Relaxed structures: TiNBr on HfNCl

In the stack, the two sheets are strained by up to about 3% to share a cell.

The stack (Br20Cl24Hf24N44Ti20), relaxed in r2SCAN+rVV10:
132
Lattice="10.5076 0 0 -0.2873 12.5505 0 0 0 29.1036" pbc="T T F"
Cl 1.721 1.033 6.999
Cl 5.222 1.034 6.999
Cl 8.726 1.031 6.998
Cl 3.398 4.168 6.998
Cl 6.903 4.169 6.999
Cl 10.405 4.168 6.998
Cl 1.577 7.309 6.999
Cl 5.079 7.309 6.998
Cl 8.582 7.307 6.999
Cl 3.254 10.443 6.998
Cl 6.759 10.444 6.999
Cl 10.262 10.443 6.998
Hf 0.002 0.002 8.803
Hf 3.502 0.002 8.802
Hf 7.006 0.001 8.801
Hf 1.68 3.14 8.802
Hf 5.182 3.139 8.801
Hf 8.687 3.14 8.802
Hf -0.142 6.277 8.803
Hf 3.359 6.277 8.802
Hf 6.863 6.278 8.802
Hf 1.536 9.415 8.802
Hf 5.039 9.415 8.802
Hf 8.543 9.415 8.802
N 6.944 2.071 9.25
N 5.119 5.209 9.249
N 4.975 11.485 9.249
N 3.439 2.071 9.251
N 10.445 2.071 9.251
N 1.617 5.209 9.251
N 8.622 5.209 9.251
N 3.296 8.347 9.251
N 6.799 8.348 9.25
N 10.302 8.346 9.251
N 1.473 11.484 9.251
N 8.479 11.484 9.251
N 0.016 0.022 10.964
N 3.515 0.022 10.961
N 7.02 0.02 10.959
N 1.693 3.159 10.963
N 5.196 3.158 10.959
N 8.701 3.16 10.962
N -0.128 6.296 10.963
N 3.372 6.296 10.96
N 6.876 6.298 10.96
N 1.55 9.435 10.962
N 5.052 9.435 10.96
N 8.557 9.433 10.961
Hf -0.049 2.091 11.412
Hf 3.453 2.091 11.409
Hf 6.957 2.09 11.406
Hf 1.631 5.228 11.412
Hf 5.133 5.228 11.406
Hf 8.636 5.229 11.411
Hf -0.192 8.366 11.412
Hf 3.31 8.366 11.41
Hf 6.812 8.367 11.409
Hf 1.487 11.503 11.412
Hf 4.989 11.504 11.408
Hf 8.493 11.503 11.41
Cl 1.735 1.063 13.224
Cl 5.244 1.057 13.203
Cl 8.732 1.059 13.209
Cl -0.089 4.197 13.226
Cl 3.421 4.198 13.211
Cl 6.909 4.2 13.202
Cl 1.595 7.338 13.218
Cl 5.09 7.343 13.205
Cl 8.595 7.331 13.219
Cl -0.235 10.471 13.218
Cl 3.269 10.479 13.217
Cl 6.776 10.465 13.208
Br 4.475 1.43 16.628
Br 9.746 1.427 16.626
Br 2.317 3.934 16.625
Br 7.589 3.933 16.631
Br 0.161 6.443 16.618
Br 5.423 6.434 16.626
Br 3.263 8.949 16.618
Br 8.514 8.961 16.617
Br 1.108 11.467 16.618
Br 6.353 11.476 16.623
Ti 0.309 0.17 18.615
Ti 5.563 0.169 18.617
Ti 3.405 2.679 18.618
Ti 8.66 2.68 18.618
Ti 1.247 5.188 18.615
Ti 6.501 5.189 18.619
Ti 4.339 7.699 18.615
Ti 9.594 7.698 18.612
Ti 2.183 10.21 18.612
Ti 7.437 10.209 18.614
N 1.857 1.425 18.997
N 7.111 1.425 18.997
N 4.953 3.935 18.997
N 10.206 3.935 18.998
N 2.793 6.445 18.996
N 8.047 6.445 18.996
N 0.635 8.955 18.995
N 5.889 8.955 18.995
N 3.729 11.465 18.996
N 8.983 11.466 18.995
N 4.483 1.425 19.732
N 9.739 1.424 19.731
N 2.325 3.936 19.731
N 7.58 3.935 19.733
N 0.165 6.446 19.728
N 5.42 6.445 19.731
N 3.261 8.955 19.728
N 8.515 8.955 19.727
N 1.103 11.464 19.728
N 6.356 11.465 19.73
Ti 2.935 0.169 20.111
Ti 8.19 0.169 20.111
Ti 0.779 2.679 20.112
Ti 6.032 2.679 20.112
Ti 3.874 5.189 20.112
Ti 9.128 5.189 20.112
Ti 1.712 7.7 20.11
Ti 6.967 7.7 20.111
Ti 4.81 10.209 20.11
Ti 10.064 10.209 20.109
Br 1.857 1.425 22.103
Br 7.11 1.425 22.103
Br 4.954 3.936 22.103
Br 10.208 3.936 22.103
Br 2.792 6.444 22.102
Br 8.046 6.444 22.102
Br 0.635 8.956 22.102
Br 5.889 8.956 22.102
Br 3.728 11.465 22.102
Br 8.982 11.465 22.102
